Relaxed structures from a DFT study of these cases:
- Al on Zn's site with added H near the interface of amorphous Al2O3 on amorphous InGaZn4O7
- Al on Zn's site near the interface of amorphous Al2O3 on amorphous InGaZn4O7

They can include metastable forms and reference structures, such as a clean host or a free molecule. Learned potentials proposed many of the starting structures, and made any amorphous part.

A periodic cell (Al53Ga11HIn11O155Zn43), relaxed in r2SCAN:
274
Lattice="11 0 0 0 11 0 0 0 25.5228" pbc="T T T"
Al 3.625 1.358 0.046
Zn 3.566 4.404 0.054
Zn 0.552 1.334 0.201
O 5.519 3.908 0.182
O 8.56 7.755 0.176
Al 10.682 4.582 0.353
Zn 2.239 6.979 0.39
Zn 5.085 8.638 0.38
Ga 6.643 0.502 0.523
Zn 10.512 7.907 0.45
O 7.004 9.733 0.581
In 7.556 5.815 0.678
O 3.207 8.853 0.796
Zn 8.61 2.304 1.43
O 2.978 5.603 1.444
O 5.995 7.201 1.433
O 3.947 1.864 1.707
O 10.414 1.548 1.823
O 6.868 1.364 2.129
O 7.745 3.977 2.066
O 10.841 4.466 2.143
O 0.863 7.598 2.092
In 7.736 8.449 2.123
In 5.688 3.188 2.282
Zn 4.45 6.513 2.39
Zn 1.342 5.691 2.586
O 8.666 6.587 2.564
Zn 2.351 8.894 2.63
Zn 10.701 10.885 2.789
Ga 3.033 0.941 3.049
O 9.53 9.349 2.951
O 1.653 10.67 3.024
Zn 0.311 2.765 3.166
O 4.832 4.857 3.316
Zn 10.462 7.663 3.521
In 8.917 4.802 3.644
O 3.773 7.902 3.622
O 6.941 9.604 3.635
O 2.139 2.417 3.793
O 4.383 10.976 3.824
Zn 6.29 0.631 3.865
O 5.485 2.506 4.384
Zn 5.259 8.949 4.411
O 1.927 5.449 4.45
Ga 8.627 10.013 4.6
O 10.165 3.342 4.701
In 3.396 3.821 4.678
O 10.261 0.156 4.783
Zn 5.716 5.717 4.817
O 0.887 8.346 4.847
O 9.927 6.286 5.023
Zn 2.577 7.289 5.067
Zn 0.983 10.284 5.2
O 7.54 4.993 5.284
O 7.658 0.44 5.364
O 6.325 7.37 5.497
Zn 4.265 0.484 5.711
In 0.346 4.798 5.739
O 8.879 8.628 5.79
Zn 9.399 1.564 5.921
Ga 8.088 6.844 5.891
O 4.63 4.642 6.092
O 2.412 0.182 6.168
In 6.42 3.221 6.2
O 5.096 9.75 6.181
O 1.801 3.522 6.602
In 10.704 7.907 6.595
O 3.22 7.725 6.827
Zn 6.635 10.813 6.926
O 5.353 1.448 7.036
Zn 1.48 1.593 6.984
O 8.17 2.458 7.167
Zn 5.282 8.132 7.171
O 0.535 6.123 7.421
Zn 2.749 9.579 7.445
O 0.721 9.464 7.452
O 10.67 1.462 7.585
O 8.737 6.867 7.703
Zn 4.672 5.123 7.972
O 6.22 4.027 8.239
Zn 2.295 6.76 8.197
O 5.628 6.771 8.438
Ga 1.94 3.76 8.466
O 6.748 9.698 8.482
Zn 4.22 1.135 8.586
Zn 9.684 2.863 8.556
Zn 0.017 10.82 8.621
O 2.509 2.037 8.829
Zn 6.977 2.341 8.812
Zn 7.283 5.606 8.87
O 3.828 10.245 8.928
O 3.059 5.074 9.018
Zn 10.223 5.697 8.965
In 8.292 8.478 9.076
O 0.373 3.958 9.386
O 8.76 4.46 9.378
O 9.474 10.091 9.654
O 5.655 1.409 9.945
O 2.351 7.638 9.855
O 8.557 2.043 10.094
Zn 5.673 10.214 10.137
O 1.128 10.876 10.233
O 10.436 7.088 10.291
Zn 5.482 7.294 10.292
O 7.52 7.084 10.394
In 2.846 9.51 10.698
Ga 8.536 0.341 10.752
In 2.091 1.615 10.928
Zn 3.377 5.036 11.07
Ga 1.085 7.175 11.086
Ga 8.389 3.662 11.163
O 4.783 8.797 11.3
Zn 10.736 9.825 11.335
Ga 5.336 2.517 11.369
O 3.603 3.123 11.392
Zn 0.377 4.334 11.354
O 7.114 10.488 11.418
O 6.587 3.874 11.484
O 4.86 6.031 11.592
O 3.451 0.242 11.762
Zn 8.931 6.923 11.75
O 9.602 4.883 11.857
O 1.213 8.749 12.029
O 9.741 0.289 12.139
O 0.65 2.576 12.112
O 1.689 5.671 12.072
O 9.439 8.632 12.645
Zn 6.283 5.329 12.862
Ga 10.155 1.817 13.04
O 8.466 2.577 12.961
Zn 4.846 7.597 12.965
Zn 7.832 9.692 13.012
O 5.424 1.752 13.216
Al 4.021 0.485 13.364
O 8.075 6.219 13.617
Zn 0.07 8.572 13.687
Zn 9.727 5.29 13.792
O 3.055 7.503 13.853
Al 2.1 6.005 14.014
H 5.519 6.351 13.952
O 3.084 1.732 14.08
Zn 1.458 2.769 14.114
O 6.587 8.577 14.107
Ga 7.119 2.207 14.17
O 2.97 4.365 14.215
O 0.325 6.691 14.234
Al 4.291 3.068 14.261
O 0.122 1.274 14.444
O 6.056 3.867 14.439
O 10.748 3.881 14.445
O 4.257 10.03 14.365
O 7.21 10.985 14.577
O 1.31 9.658 14.804
Al 7.683 7.401 14.901
Al 2.922 8.894 14.915
Al 5.871 9.885 15.23
Al 0.396 0 15.543
O 9.157 7.817 15.833
O 7.909 1.983 15.866
Al 6.088 4.972 15.947
Al 8.191 0.267 16.042
O 4.301 2.975 16.043
O 1.91 5.933 15.961
Al 0.291 6.734 16.041
O 9.73 10.422 15.955
O 4.436 5.54 16.133
Al 10.844 3.848 16.174
Al 3.006 4.361 16.216
O 6.83 6.563 16.178
O 1.531 3.232 16.303
O 5.348 0.212 16.584
O 3.243 8.375 16.568
O 10.23 5.485 16.689
O 6.449 9.019 16.697
O 7.492 4.305 16.935
Al 9.798 8.968 16.972
O 0.931 0.521 17.059
O 0.42 8.224 17.052
Al 4.814 1.775 17.188
O 9.902 2.958 17.297
Al 3.561 6.445 17.445
Al 8.004 2.666 17.544
Al 1.621 1.98 17.58
Al 8.673 5.447 17.597
O 7.77 0.057 17.769
Al 6.457 7.536 17.774
Al 2.005 8.661 17.818
O 3.278 1.531 18.035
O 3.096 4.695 17.996
Al 6.122 10.299 17.991
O 6.16 2.483 18.163
O 5.064 6.615 18.451
O 7.816 6.662 18.56
O 2.446 7.19 18.626
O 9.524 9.452 18.668
O 2.275 10.024 18.863
O 1.104 2.931 18.979
O 8.793 1.951 19.109
Al 10.219 3.109 19.145
O 9.176 4.612 19.145
O 5.988 8.871 19.077
Al 8.965 0.178 19.245
O 5.146 0.213 19.338
Al 3.369 0.332 19.31
Al 2.516 4.171 19.55
Al 5.756 3.138 19.735
O 6.466 4.732 20.068
O 1.132 5.311 20.08
Al 5.198 5.963 20.083
Al 10.017 8.524 20.074
O 3.968 3.11 20.152
Al 8.169 5.666 20.177
O 0.744 8.417 20.169
O 10.701 0.278 20.274
Al 2.03 6.971 20.338
Al 1.202 10.146 20.442
O 9.343 7.018 20.486
O 3.581 5.59 20.65
Al 5.057 8.66 20.573
O 7.793 10.823 20.57
O 2.468 0.411 20.825
Al 6.151 0.37 20.894
O 10.524 3.059 20.981
O 3.328 8.344 20.987
O 5.964 2.103 21.159
O 5.875 7.181 21.195
Al 0.555 4.403 21.447
Al 10.76 1.452 21.687
O 9.544 9.206 21.662
O 5.307 10.008 21.657
Al 4.32 2.63 21.873
O 2.169 3.797 22.048
O 8.365 5.576 22.046
O 1.838 6.655 22.152
Al 9.041 7.319 22.21
Al 8.431 10.499 22.243
O 0.962 10.079 22.388
O 9.253 1.143 22.546
Al 3.288 5.345 22.519
Al 2.364 0.327 22.612
O 3.99 1.152 22.783
O 4.721 4.093 22.833
Al 2.983 8.077 22.76
O 1.087 1.63 22.946
O 6.849 0.337 22.989
O 10.776 4.848 22.986
O 7.639 7.963 23.012
Al 5.984 7.232 23.09
O 4.221 6.835 23.167
O 10.443 7.511 23.301
O 7.553 3.393 23.409
Al 8.95 4.603 23.357
Al 10.627 9.324 23.398
Al 5.078 10.569 23.394
O 3.271 9.851 23.5
Al 7.908 1.675 23.561
Al 0.825 6.37 23.677
Al 1.657 3.275 23.78
O 8.974 9.962 23.915
Al 6.044 4.233 24.018
O 2.284 5.102 24.102
O 5.756 8.878 24.098
O 6.545 5.895 24.218
O 1.948 7.874 24.242
Al 7.708 8.899 24.567
O 3.04 2.749 24.757
Al 2.126 9.576 25.024
O 5.053 0.419 25.091
O 0.404 3.167 25.111
O 9.07 4.735 25.141
O 0.303 9.546 25.113
O 8.011 1.481 25.285
O 0.342 6.151 25.442
O 2.179 0.334 25.49

A periodic cell (Al53Ga11HIn11O155Zn43, charge +2), relaxed in r2SCAN:
274
Lattice="11 0 0 0 11 0 0 0 25.5228" pbc="T T T"
O 2.2 0.321 -0.001
Al 3.642 1.352 0.039
Zn 3.584 4.387 0.052
Zn 0.572 1.326 0.189
O 5.535 3.891 0.169
O 8.58 7.754 0.181
Al 10.702 4.576 0.356
Zn 2.28 6.951 0.358
Zn 10.536 7.9 0.434
Zn 5.11 8.642 0.379
Ga 6.66 0.5 0.516
O 7.02 9.73 0.584
In 7.579 5.82 0.662
O 3.228 8.835 0.79
Zn 8.627 2.318 1.401
O 3.001 5.594 1.445
O 6.026 7.201 1.434
O 3.971 1.876 1.699
O 10.43 1.563 1.817
O 6.887 1.364 2.124
O 7.773 3.99 2.056
O 0.882 7.604 2.097
In 7.751 8.453 2.127
O 10.859 4.471 2.15
In 5.723 3.196 2.259
Zn 4.47 6.525 2.372
Zn 1.362 5.702 2.577
O 8.713 6.609 2.586
Zn 2.378 8.884 2.61
Zn 10.674 10.896 2.747
Ga 3.058 0.957 3.026
O 9.54 9.354 2.978
O 1.665 10.68 3.008
Zn 0.332 2.771 3.164
O 4.883 4.875 3.299
Zn 10.482 7.662 3.502
In 8.953 4.812 3.632
O 3.802 7.905 3.63
O 6.956 9.588 3.664
O 2.158 2.412 3.813
O 4.383 10.986 3.842
Zn 6.303 0.626 3.85
O 5.489 2.513 4.376
Zn 5.271 8.957 4.437
O 1.954 5.46 4.452
In 3.443 3.839 4.622
Ga 8.65 10.015 4.619
O 10.196 3.363 4.712
O 10.288 0.173 4.78
Zn 5.757 5.758 4.792
O 0.949 8.402 4.849
Zn 1.082 10.36 5.006
O 9.962 6.333 5.053
Zn 2.621 7.29 5.079
O 7.573 5.018 5.265
O 7.667 0.445 5.362
O 6.351 7.382 5.569
Zn 4.256 0.505 5.716
In 0.379 4.819 5.742
Zn 9.406 1.575 5.897
Ga 8.131 6.859 5.898
O 8.906 8.669 5.87
O 4.649 4.676 6.055
O 2.384 0.174 6.201
In 6.439 3.252 6.161
O 5.06 9.754 6.214
O 1.803 3.531 6.646
In 10.775 7.954 6.558
O 3.251 7.699 6.861
Zn 6.629 10.817 6.902
O 5.361 1.467 7.049
Zn 1.455 1.622 6.966
O 8.179 2.476 7.141
Zn 5.3 8.128 7.213
O 0.555 6.144 7.437
Zn 2.789 9.579 7.41
O 10.668 1.424 7.607
O 8.7 6.848 7.732
O 0.82 9.246 7.745
Zn 4.684 5.182 7.906
O 6.227 4.063 8.2
Zn 2.253 6.854 8.254
Zn 9.665 2.854 8.522
Ga 1.956 3.804 8.49
O 6.749 9.731 8.487
Zn 4.189 1.151 8.556
O 5.6 6.798 8.558
Zn 0.005 10.762 8.585
Zn 6.93 2.353 8.763
Zn 7.296 5.633 8.808
O 2.527 2.088 8.9
Zn 10.24 5.722 8.93
O 3.828 10.266 8.94
O 3.103 5.113 9.012
In 8.316 8.516 9.022
O 8.783 4.487 9.344
O 0.388 3.965 9.413
O 9.458 10.117 9.693
O 5.584 1.478 9.961
O 8.499 2.065 10.053
O 2.533 7.48 10.056
Zn 5.696 10.3 10.107
O 1.131 10.841 10.209
O 10.48 7.099 10.286
O 7.571 7.14 10.405
Zn 5.616 7.39 10.403
In 2.842 9.551 10.685
Ga 8.541 0.392 10.792
In 1.974 1.598 10.885
Zn 3.444 5.614 10.904
Ga 8.41 3.702 11.077
Ga 1.065 7.221 11.149
Zn 0.398 4.384 11.344
O 4.788 8.908 11.284
Ga 5.382 2.552 11.399
O 3.623 3.328 11.422
O 6.594 3.929 11.401
Zn 10.721 9.897 11.36
O 7.092 10.573 11.461
Zn 8.988 6.965 11.716
O 3.405 0.354 11.802
O 9.604 4.924 11.842
O 4.968 6.198 11.919
O 1.199 8.807 12.045
O 9.827 0.454 12.094
O 1.729 5.697 12.089
O 0.759 2.663 12.173
H 3.298 3.626 12.295
O 9.387 8.678 12.642
Zn 6.441 5.325 12.797
O 8.457 2.647 12.902
Zn 4.785 7.88 12.993
Zn 7.738 9.643 13.015
Ga 10.186 1.959 13.104
O 5.463 1.838 13.238
Al 4.044 0.496 13.396
O 7.99 6.2 13.623
Zn 0.006 8.606 13.696
Zn 9.703 5.287 13.774
O 3.058 7.488 13.868
Al 2.078 5.995 13.967
Ga 7.158 2.429 14.147
O 3.018 4.319 14.14
O 0.24 6.687 14.148
O 6.393 8.39 14.097
Zn 1.525 2.671 14.177
O 3.21 1.723 14.259
O 4.226 9.992 14.347
O 0.193 1.21 14.396
Al 4.376 3.088 14.363
O 10.617 3.745 14.386
O 6.056 4.036 14.387
O 7.193 10.753 14.589
O 1.274 9.614 14.829
Al 7.619 7.35 14.946
Al 2.876 8.866 14.945
Al 5.817 9.807 15.271
Al 0.374 10.973 15.553
O 7.836 1.927 15.788
O 1.781 5.846 15.823
O 9.129 7.792 15.793
O 9.715 10.392 15.935
Al 8.152 0.203 15.988
Al 0.195 6.71 15.97
O 4.51 3.11 16.131
Al 10.807 3.792 16.121
Al 5.984 4.888 16.077
O 4.36 5.627 16.067
O 1.537 3.212 16.244
Al 2.949 4.43 16.204
O 6.781 6.476 16.192
O 5.334 0.159 16.578
O 10.156 5.424 16.588
O 3.211 8.332 16.583
O 6.481 8.958 16.7
O 7.449 4.218 16.957
O 0.382 8.159 17.034
Al 9.769 8.936 16.962
O 0.906 0.52 17.055
Al 4.85 1.743 17.207
O 9.876 2.898 17.251
Al 7.993 2.567 17.543
Al 3.611 6.48 17.487
Al 1.624 1.967 17.557
Al 8.653 5.363 17.586
O 7.766 0.074 17.734
Al 6.482 7.496 17.802
Al 1.953 8.623 17.841
O 3.284 1.516 17.984
O 3.07 4.731 17.958
Al 6.133 10.27 18.004
O 6.188 2.409 18.197
O 5.113 6.537 18.455
O 7.852 6.622 18.535
O 2.465 7.176 18.64
O 9.499 9.428 18.649
O 2.261 10.018 18.831
O 1.111 2.943 18.925
O 8.808 1.926 19.108
Al 10.232 3.076 19.13
O 9.211 4.582 19.125
O 5.979 8.829 19.068
Al 8.977 0.158 19.247
O 5.141 0.183 19.323
Al 3.365 0.316 19.283
Al 2.532 4.181 19.53
Al 5.782 3.115 19.75
O 3.98 3.112 20.111
O 6.504 4.707 20.07
O 1.151 5.295 20.081
Al 5.23 5.931 20.118
O 0.747 8.406 20.118
Al 10.015 8.508 20.06
Al 8.212 5.63 20.178
O 10.699 0.257 20.252
Al 2.039 6.958 20.35
Al 1.202 10.135 20.427
O 9.353 7 20.476
O 7.783 10.8 20.55
O 3.597 5.58 20.642
Al 5.056 8.645 20.582
O 2.466 0.409 20.798
Al 6.147 0.359 20.903
O 10.56 3.029 20.958
O 3.324 8.335 20.982
O 5.946 2.087 21.167
O 5.887 7.171 21.199
Al 0.584 4.371 21.443
O 9.549 9.189 21.645
Al 10.769 1.426 21.68
O 5.302 9.995 21.654
Al 4.285 2.635 21.861
O 2.208 3.765 22.043
O 8.397 5.553 22.041
O 1.849 6.642 22.151
Al 9.052 7.303 22.205
Al 8.432 10.48 22.229
O 0.968 10.065 22.359
O 9.254 1.126 22.521
Al 3.307 5.339 22.524
Al 2.371 0.315 22.592
O 3.985 1.145 22.769
O 4.738 4.093 22.816
Al 2.99 8.074 22.761
O 1.09 1.612 22.945
O 6.854 0.324 22.971
O 10.806 4.815 22.982
O 7.654 7.947 23.014
Al 5.996 7.227 23.1
O 4.231 6.834 23.165
O 10.456 7.498 23.293
O 7.572 3.381 23.401
Al 8.974 4.58 23.356
Al 10.639 9.315 23.388
Al 5.084 10.563 23.392
Al 7.916 1.66 23.546
O 3.273 9.848 23.497
Al 0.835 6.357 23.672
Al 1.665 3.264 23.78
O 8.986 9.953 23.901
Al 6.061 4.22 24.005
O 2.3 5.093 24.098
O 5.772 8.875 24.096
O 6.556 5.884 24.216
O 1.954 7.869 24.237
Al 7.725 8.893 24.564
O 3.052 2.738 24.748
Al 2.14 9.571 25.026
O 5.069 0.414 25.085
O 0.421 3.16 25.117
O 9.092 4.728 25.139
O 0.316 9.548 25.102
O 8.028 1.47 25.272
O 0.364 6.144 25.442

A periodic cell (Al53Ga11HIn11O155Zn43, charge +1, net moment 1 μB), relaxed in r2SCAN:
274
Lattice="11 0 0 0 11 0 0 0 25.5228" pbc="T T T"
Al 3.616 1.355 0.062
Zn 3.561 4.39 0.068
Zn 0.551 1.329 0.243
O 5.514 3.894 0.173
O 8.557 7.749 0.18
Al 10.679 4.572 0.368
Zn 2.225 6.982 0.423
Zn 5.085 8.636 0.406
Ga 6.635 0.496 0.526
Zn 10.507 7.896 0.46
O 6.996 9.725 0.598
In 7.557 5.804 0.684
O 3.204 8.85 0.806
Zn 8.613 2.301 1.435
O 6.012 7.193 1.438
O 2.99 5.594 1.454
O 3.938 1.879 1.717
O 10.412 1.544 1.85
O 6.863 1.368 2.129
O 7.748 3.977 2.071
O 0.881 7.588 2.078
In 7.745 8.442 2.146
O 10.852 4.461 2.157
In 5.69 3.189 2.289
Zn 4.467 6.505 2.395
Zn 1.361 5.675 2.612
O 8.707 6.589 2.569
Zn 2.359 8.884 2.662
Zn 10.714 10.889 2.829
O 9.542 9.344 2.993
O 1.673 10.673 3.046
Ga 3.049 0.945 3.071
Zn 0.338 2.765 3.185
O 4.883 4.866 3.342
Zn 10.493 7.654 3.51
In 8.953 4.801 3.644
O 3.804 7.893 3.634
O 6.963 9.568 3.689
Zn 6.341 0.59 3.839
O 4.424 10.961 3.8
O 2.156 2.411 3.854
O 5.436 2.478 4.438
Zn 5.231 8.996 4.44
O 1.955 5.443 4.476
Ga 8.668 9.996 4.649
O 10.204 3.348 4.733
In 3.448 3.837 4.692
O 10.304 0.149 4.825
Zn 5.75 5.778 4.836
O 0.971 8.364 4.803
O 9.962 6.325 5.057
Zn 2.635 7.265 5.095
Zn 1.074 10.311 5.205
O 7.57 5.012 5.272
O 7.676 0.44 5.361
O 6.384 7.404 5.577
Zn 4.36 0.646 5.653
In 0.385 4.813 5.79
Zn 9.427 1.599 5.878
Ga 8.158 6.852 5.912
O 8.931 8.665 5.91
O 2.507 0.301 6.141
O 4.674 4.689 6.118
In 6.465 3.273 6.189
O 5.005 9.79 6.226
In 10.823 7.953 6.559
O 1.896 3.586 6.715
Zn 1.467 1.695 6.809
O 3.303 7.7 6.851
Zn 6.63 10.814 6.898
O 5.433 1.487 7.1
O 8.214 2.478 7.143
Zn 5.362 8.13 7.204
Zn 2.966 9.644 7.318
O 0.88 9.511 7.384
O 0.626 6.187 7.459
O 10.746 1.498 7.582
O 8.729 6.812 7.742
Zn 4.703 5.138 7.995
O 6.269 4.046 8.249
Zn 2.392 6.795 8.257
O 6.744 9.668 8.439
Zn 9.715 2.891 8.488
O 5.626 6.782 8.55
Zn 0.057 10.807 8.527
Zn 4.225 1.2 8.579
Ga 2.019 3.805 8.574
Zn 6.986 2.32 8.762
Zn 7.333 5.619 8.83
Zn 10.3 5.736 8.928
O 3.884 10.316 8.94
In 8.322 8.488 9.007
O 2.654 2.166 9.111
O 3.173 5.085 9.211
O 8.85 4.489 9.341
O 0.435 3.994 9.457
O 9.519 10.088 9.619
O 2.504 7.637 9.942
O 5.669 1.44 9.981
O 8.592 2.042 10.048
Zn 5.733 10.284 10.072
O 1.137 10.813 10.183
O 10.539 7.109 10.298
O 7.576 7.121 10.415
Zn 5.572 7.347 10.381
Ga 8.611 0.349 10.74
In 2.88 9.588 10.657
In 1.94 1.551 10.957
Ga 8.498 3.687 11.052
Ga 1.173 7.212 11.098
Zn 3.555 5.155 11.21
O 4.811 8.916 11.27
Zn 10.752 9.796 11.293
Ga 5.493 2.51 11.422
O 6.703 3.909 11.369
Zn 0.439 4.403 11.376
O 7.185 10.472 11.386
Zn 9.037 6.952 11.68
O 3.367 0.341 11.874
O 9.638 4.931 11.861
O 5.007 6.213 11.948
O 3.989 3.39 12.041
O 9.88 0.376 12.069
O 1.762 5.724 12.13
O 1.257 8.771 12.076
O 0.738 2.656 12.205
O 9.416 8.647 12.637
Zn 6.529 5.331 12.714
O 8.498 2.624 12.942
Zn 4.786 7.909 12.947
Zn 7.76 9.606 12.995
Ga 10.183 1.872 13.076
O 5.589 1.653 13.221
Al 4.076 0.543 13.437
O 8.006 6.197 13.653
Zn 0.035 8.61 13.671
Zn 9.676 5.261 13.793
Al 4.253 3.278 13.9
Al 1.986 6.03 14.005
O 3.146 7.428 14.02
Ga 7.122 2.369 14.117
O 6.368 8.375 14.097
Zn 1.51 2.682 14.177
O 0.243 6.714 14.228
O 3.262 1.816 14.282
O 6.017 4.036 14.262
O 2.888 4.433 14.28
O 0.169 1.228 14.436
O 10.692 3.823 14.425
O 4.207 10.008 14.373
O 7.232 10.695 14.591
O 1.272 9.621 14.843
Al 7.563 7.319 14.964
Al 2.874 8.897 14.983
H 4.185 6.392 15.237
Al 5.815 9.813 15.247
Al 0.355 10.967 15.569
O 7.801 1.913 15.786
O 9.021 7.784 15.878
Al 8.136 0.198 15.993
Al 5.96 4.745 16.011
O 4.304 5.776 15.988
O 1.793 5.936 15.967
Al 0.184 6.728 16.043
O 9.702 10.392 15.954
O 4.576 3.315 16.107
Al 10.793 3.808 16.151
Al 2.901 4.397 16.176
O 6.665 6.413 16.157
O 1.512 3.208 16.276
O 5.336 0.21 16.545
O 10.146 5.437 16.643
O 3.161 8.352 16.636
O 6.369 8.939 16.695
O 7.457 4.203 16.91
Al 9.703 8.946 16.988
O 0.902 0.505 17.069
Al 4.837 1.831 17.096
O 0.327 8.204 17.061
O 9.861 2.89 17.259
Al 7.974 2.561 17.529
Al 3.454 6.521 17.509
Al 1.605 1.961 17.565
Al 8.614 5.367 17.588
O 7.732 0.041 17.733
Al 6.394 7.475 17.779
O 3.293 1.547 17.932
O 3.089 4.748 17.926
Al 1.884 8.673 17.881
Al 6.074 10.279 17.993
O 6.162 2.421 18.169
O 5.01 6.534 18.421
O 7.767 6.605 18.519
O 2.355 7.2 18.669
O 9.463 9.443 18.673
O 1.099 2.951 18.927
O 2.246 10.059 18.855
O 8.771 1.923 19.1
Al 10.199 3.076 19.136
O 9.162 4.58 19.128
O 5.919 8.824 19.058
O 5.117 0.184 19.337
Al 8.934 0.158 19.257
Al 3.353 0.373 19.281
Al 2.516 4.199 19.514
Al 5.745 3.107 19.73
O 6.454 4.708 20.049
O 3.944 3.106 20.093
O 1.12 5.293 20.084
Al 5.184 5.938 20.092
O 0.713 8.437 20.135
Al 9.982 8.53 20.079
Al 8.16 5.638 20.176
O 10.67 0.271 20.258
Al 1.989 6.97 20.38
Al 1.18 10.166 20.444
O 9.288 7.026 20.459
O 3.557 5.576 20.627
Al 5.02 8.651 20.584
O 7.752 10.802 20.564
O 2.444 0.447 20.803
Al 6.116 0.361 20.92
O 10.534 3.026 20.954
O 3.29 8.335 20.992
O 5.912 2.093 21.155
O 5.854 7.167 21.182
Al 0.569 4.357 21.449
Al 10.742 1.427 21.694
O 9.524 9.201 21.661
O 5.278 9.989 21.667
Al 4.247 2.642 21.857
O 2.198 3.757 22.043
O 8.379 5.552 22.032
O 1.823 6.639 22.161
Al 9.023 7.303 22.204
Al 8.4 10.483 22.246
O 0.939 10.088 22.364
O 9.226 1.129 22.532
Al 3.283 5.334 22.53
Al 2.348 0.33 22.606
O 3.968 1.148 22.769
O 4.717 4.097 22.807
Al 2.971 8.072 22.779
O 1.066 1.627 22.946
O 6.823 0.333 22.974
O 10.783 4.806 22.98
O 7.625 7.953 23.007
Al 5.973 7.223 23.1
O 4.211 6.828 23.154
O 10.438 7.495 23.277
O 7.546 3.382 23.398
Al 8.948 4.583 23.361
Al 10.612 9.314 23.398
Al 5.056 10.56 23.407
O 3.247 9.848 23.499
Al 7.891 1.665 23.563
Al 0.817 6.354 23.689
Al 1.646 3.263 23.796
O 8.954 9.951 23.912
Al 6.034 4.221 24.011
O 2.274 5.084 24.095
O 5.745 8.869 24.108
O 6.541 5.882 24.206
O 1.942 7.858 24.253
Al 7.696 8.886 24.578
O 3.042 2.739 24.751
Al 2.117 9.57 25.041
O 5.042 0.414 25.093
O 0.405 3.156 25.13
O 9.07 4.722 25.14
O 0.293 9.533 25.1
O 8.003 1.471 25.285
O 0.332 6.139 25.441
O 2.171 0.328 25.502
